Relaxed structures: P6/mmm HfB2(10-11) on Fm-3m TiN(100)

2 cells of HfB2(10-11) on 3 of TiN(100), with [1-210] along [011]; the film is strained by +1.8% and −4.5% in the plane and +0.4% along its normal. The learned potential PET-MAD placed the film on the substrate, for up to three pairs of terminations. DFT then relaxed up to 6 Å on each side of the interface, with the rest of the substrate held and the rest of the film rigid, and the same atoms of each slab alone.

The interface (24 B, 12 Hf, 18 N and 18 Ti atoms), relaxed in r2SCAN+rVV10:
72
Lattice="2.9929 0 0 0 8.9787 0 0 0 38.4" pbc="T T F"
N 0.001 0 7.181
N 0.001 2.993 7.181
N 0.001 5.985 7.181
Ti 1.496 1.494 7.363
Ti 1.496 4.487 7.363
Ti 1.496 7.48 7.363
N 1.496 1.495 9.344
N 1.496 4.488 9.344
N 1.496 7.481 9.344
Ti 2.991 2.991 9.364
Ti 2.991 5.984 9.364
Ti 2.991 8.977 9.364
Ti 1.494 1.496 11.444
Ti 1.494 4.489 11.444
Ti 1.494 7.482 11.444
N 2.992 2.992 11.474
N 2.992 5.984 11.474
N 2.992 8.977 11.474
N 1.495 7.478 13.504
Ti 2.991 0.011 13.571
N 1.495 1.507 13.584
Ti 2.992 2.988 13.581
N 1.495 4.473 13.58
Ti 2.992 5.968 13.559
N 2.991 0.014 15.638
Ti 1.495 7.44 15.57
Ti 1.494 1.559 15.719
Ti 1.497 4.437 15.711
N 2.992 5.958 15.657
N 2.992 2.997 15.817
N 1.496 7.488 17.576
Ti 2.989 8.872 17.605
Ti 0.002 6.071 17.716
N 1.49 1.337 17.937
N 1.499 4.609 17.918
Ti 0.005 3.111 18.273
B 0.01 7.273 19.977
B 1.508 2.757 20.096
Hf 1.505 5.242 20.245
Hf 0.014 0.82 20.322
B 1.507 7.784 20.649
B 0.011 3.345 20.66
B 0.011 4.501 22.098
B 1.508 8.941 22.093
Hf 1.507 2.52 22.469
Hf 0.011 6.997 22.459
B 0.011 0.542 22.795
B 1.507 5.05 22.804
B 0.011 1.665 24.258
B 1.507 6.161 24.256
Hf 0.011 4.203 24.604
Hf 1.507 8.689 24.611
B 1.507 2.23 24.967
B 0.011 6.719 24.967
B 1.507 3.369 26.405
B 0.011 7.859 26.405
Hf 0.011 1.389 26.752
Hf 1.507 5.878 26.752
B 0.011 3.916 27.104
B 1.507 8.405 27.104
B 1.506 0.551 28.561
B 0.01 5.04 28.561
Hf 1.506 3.08 28.869
Hf 0.009 7.57 28.869
B 0.01 1.128 29.241
B 1.507 5.618 29.241
B 0.012 2.298 30.783
B 1.508 6.787 30.783
Hf 1.509 0.327 31.009
Hf 0.013 4.816 31.009
B 1.51 2.934 31.269
B 0.013 7.423 31.269

The strained slab of P6/mmm HfB2(10-11) alone (24 B and 12 Hf atoms), relaxed in r2SCAN+rVV10:
36
Lattice="2.9929 0 0 0 8.9787 0 0 0 25.6" pbc="T T F"
B 1.509 2.615 7.174
B 0.012 7.104 7.174
Hf 0.012 0.761 7.433
Hf 1.509 5.25 7.433
B 0.012 3.256 7.684
B 1.509 7.745 7.684
B 0.012 4.428 9.199
B 1.509 8.917 9.199
Hf 1.509 2.47 9.595
Hf 0.012 6.959 9.595
B 0.012 0.508 9.907
B 1.509 4.997 9.907
B 0.012 1.629 11.377
B 1.509 6.118 11.378
Hf 0.012 4.168 11.716
Hf 1.509 8.657 11.716
B 1.509 2.193 12.084
B 0.012 6.683 12.084
B 1.509 3.333 13.522
B 0.012 7.822 13.522
Hf 0.012 1.352 13.869
Hf 1.509 5.842 13.869
B 0.012 3.879 14.22
B 1.509 8.369 14.22
B 1.508 0.514 15.677
B 0.011 5.004 15.677
Hf 1.507 3.044 15.986
Hf 0.011 7.533 15.986
B 0.012 1.092 16.357
B 1.508 5.581 16.357
B 0.013 2.262 17.9
B 1.51 6.751 17.9
Hf 1.511 0.291 18.125
Hf 0.014 4.78 18.125
B 1.511 2.897 18.386
B 0.015 7.387 18.386
